Relaxed structures: amorphous Mg45Al40.5Y8Si6.5 oxide

A learned potential made each cell by melting and quenching, and set its density. DFT then relaxed only the atoms.

A cell of the glass (Al14Mg16O46Si3Y2), relaxed in r2SCAN:
81
Lattice="9.8829 0 0 0 9.8829 0 0 0 9.8829" pbc="T T T"
O 0.005 7.64 0.174
Al 0.438 1.331 0.302
O 0.529 4.774 0.329
Mg 5.452 5.036 0.397
Al 8.472 8.772 0.394
O 7.407 4.484 0.715
O 3.404 4.748 0.802
Mg 8.986 5.936 0.942
O 7.298 7.55 0.943
Al 1.823 3.782 1.042
O 6.567 1.949 1.183
O 9.404 0.038 1.322
O 1.486 2.071 1.583
O 4.805 8.76 1.553
Si 7.369 3.243 1.833
Si 5.962 7.662 1.905
O 5.201 6.22 2.039
Mg 0.71 8.363 1.989
O 8.826 3.206 2.507
Al 3.469 5.547 2.459
O 2.367 7.002 2.5
O 1.868 4.547 2.842
O 9.469 6.85 2.846
Mg 5.498 1.645 3.035
O 6.203 3.528 2.974
Mg 3.369 8.611 3.048
Al 1.905 1.394 3.126
O 6.692 8.089 3.291
O 1.607 9.561 3.28
O 3.588 1.739 3.58
Al 1.092 6.069 3.645
Al 8.038 7.088 3.923
Al 9.586 3.355 4.115
O 4.095 4.924 4.059
Al 5.813 4.617 4.295
O 1.073 2.27 4.393
O 7.169 5.696 4.458
Mg 2.805 3.456 4.634
O 4.266 8.834 4.7
O 0.115 4.993 4.773
O 6.063 0.991 4.92
O 1.592 7.115 5.056
Mg 6.206 8.879 5.062
O 8.309 2.998 5.181
O 8.314 8.149 5.265
Mg 3.972 0.906 5.431
Y 0.436 9.416 5.464
Al 7.203 1.92 5.908
O 6.034 3.749 5.86
Mg 7.944 4.736 6.051
Y 3.264 7.81 6.297
O 8.686 0.676 6.418
O 3.554 2.715 6.424
O 2.378 9.876 6.392
Mg 0.61 5.998 6.477
O 5.63 8.083 6.92
O 4.497 5.707 6.978
Al 4.737 3.868 7.057
Mg 8.104 7.976 7.228
O 0.223 7.866 7.259
O 7.223 6.131 7.504
O 9.19 4.439 7.593
O 6.94 1.979 7.709
O 1.88 5.231 7.69
Si 5.702 6.628 7.653
Al 8.355 0.971 8.108
Mg 2.581 1.306 8.053
Al 0.767 4.167 8.531
Mg 7.748 3.657 8.73
O 5.378 3.796 8.719
O 2.725 7.795 8.682
Al 1.047 8.323 8.741
O 7.899 9.282 8.732
O 4.223 0.64 8.869
Mg 3.167 5.888 8.942
O 1.096 0.172 9.006
O 1.718 2.807 9.144
Mg 5.589 1.858 9.247
O 5.136 6.74 9.19
O 8.982 2.097 9.299
Mg 4.315 8.73 9.465

A cell of the glass (Al13Mg15O43Si2Y3), relaxed in r2SCAN:
76
Lattice="9.6932 0 0 0 9.6932 0 0 0 9.6932" pbc="T T T"
O 5.326 6.986 0.064
Mg 2.921 4.623 0.321
O 8.727 6.871 0.404
Mg 1.651 7.522 0.583
O 3.058 8.895 0.627
O 3.656 2.772 0.69
O 5.319 0.519 0.799
O 8.386 0.148 1.045
Mg 0.059 3.35 1.154
O 1.119 1.558 1.437
Mg 6.535 3.566 1.831
O 1.68 4.109 1.814
O 3.384 6.03 1.762
Al 4.971 6.805 1.758
Al 4.014 9.522 1.947
Al 0.06 0.278 2.142
Al 2.623 2.576 2.121
Mg 6.726 0.064 2.212
O 0.719 8.31 2.21
O 8.368 3.99 2.339
O 6.073 5.623 2.644
O 5.115 8.34 2.625
Y 8.377 6.316 2.735
O 3.404 1.146 2.958
O 6.444 1.96 3.093
Al 2.617 5.142 3.12
O 7.826 8.441 3.322
O 3.157 3.501 3.641
O 1.165 6.043 3.708
Al 1.308 7.79 3.772
O 9.674 0.837 3.859
O 2.765 8.614 4.028
Mg 4.743 2.295 4.081
Al 5.563 5.475 4.388
Mg 2.11 0.712 4.511
Y 7.882 3.116 4.519
O 3.79 5.762 4.52
Al 8.587 9.267 4.641
O 8.308 5.342 4.771
O 5.74 3.829 4.985
O 0.168 8.115 5.132
Mg 0.39 5.778 5.513
O 6.014 6.74 5.478
Y 4.158 7.882 5.545
O 7.481 0.342 5.768
Mg 3.566 4.103 5.767
O 3.542 2.112 5.852
O 2.159 0.088 6.414
Mg 7.604 6.341 6.435
O 8.784 2.958 6.51
O 1.573 4.5 6.541
O 2.582 7.175 6.834
Si 2.87 1.353 7.11
Mg 0.939 8.276 7.063
O 5.328 8.994 7.107
Si 6.745 0.114 7.222
O 9.473 6.545 7.228
Al 0.506 3.325 7.418
Al 2.359 5.708 7.668
O 1.634 2.1 7.918
O 6.427 1.53 7.994
O 3.839 4.819 8.001
O 7.375 5.264 8.039
Mg 7.486 3.241 8.117
O 7.703 8.825 8.095
O 3.783 1.014 8.403
Al 9.047 5.72 8.747
Mg 5.603 5.323 8.78
O 9.404 3.889 8.948
O 0.699 8.866 8.982
Mg 4.712 8.761 9.051
O 1.524 5.855 9.19
Al 5.039 1.964 9.438
Mg 1.938 0.682 9.494
Al 8.711 8.61 9.491
O 6.079 3.457 9.644

A cell of the glass (Al13Mg15O45Si3Y3), relaxed in r2SCAN:
79
Lattice="9.8483 0 0 0 9.8483 0 0 0 9.8483" pbc="T T T"
O 5.013 2.477 0.327
Al 4.591 5.498 0.263
O 7.832 6.762 0.525
O 0.156 9.498 0.547
Mg 4.642 0.528 0.618
O 3.019 4.921 0.621
Mg 8.359 0.827 0.834
O 1.467 2.79 1.016
O 7.898 4.058 1.341
O 5.152 8.46 1.412
O 1.478 7.217 1.493
Mg 9.204 7.941 1.523
O 5.614 5.561 1.709
Mg 1.232 1.039 1.946
Al 2.62 3.779 1.912
O 3.053 0.232 1.956
Al 7.494 5.669 1.96
Mg 3.222 8.15 2.017
Mg 5.748 2.97 2.082
Mg 9.708 3.518 2.108
O 9.189 1.718 2.343
O 7.898 9.161 2.456
O 9.192 6.336 2.74
Al 6.175 9.082 2.725
O 5.803 0.995 2.774
O 1.404 4.599 2.921
O 3.966 3.295 2.986
Al 1.295 6.34 3.005
Mg 3.834 1.242 3.489
Mg 8.025 1.081 3.714
O 3.133 6.771 3.658
Mg 5.157 6.181 3.784
O 1.873 1.826 3.923
O 7.163 5.493 3.88
O 5.772 8.116 4.184
Al 8.901 6.438 4.494
O 0.83 7.187 4.636
O 7.043 2.654 4.79
O 9.386 0.8 5.046
Si 1.021 1.389 5.236
Al 7.518 4.284 5.18
Y 3.298 3.56 5.326
O 9.247 4.823 5.263
Al 2.477 6.826 5.348
O 4.368 1.565 5.438
O 8.264 7.72 5.453
O 4.852 5.15 5.56
Al 6.636 8.294 5.744
Al 6.042 1.687 5.93
Mg 9.804 8.893 5.908
O 1.77 0.143 5.965
O 2.063 5.271 6.049
O 6.821 0.135 6.181
O 1.073 2.751 6.207
Al 0.608 4.449 6.519
O 3.277 7.673 6.634
O 7.266 4.792 6.842
Al 5.73 5.609 7.011
Mg 3.134 0.931 7.197
O 6.072 7.332 7.163
O 6.293 2.338 7.58
O 3.468 2.882 7.618
O 9.352 9.25 7.828
Mg 7.791 0.816 7.922
Si 3.35 8.07 8.184
O 0.351 4.617 8.296
Al 4.936 2.994 8.523
O 4.127 9.453 8.487
O 1.689 0.842 8.622
O 5.434 4.795 8.675
O 1.742 8.045 8.708
Mg 1.063 2.656 8.913
Y 7.989 4.05 8.883
Si 0.735 9.433 8.865
O 8.872 2.155 9.012
O 4.025 6.957 9.195
Y 6.332 8.02 9.364
O 6.9 0.13 9.554
Mg 1.67 6.143 9.649
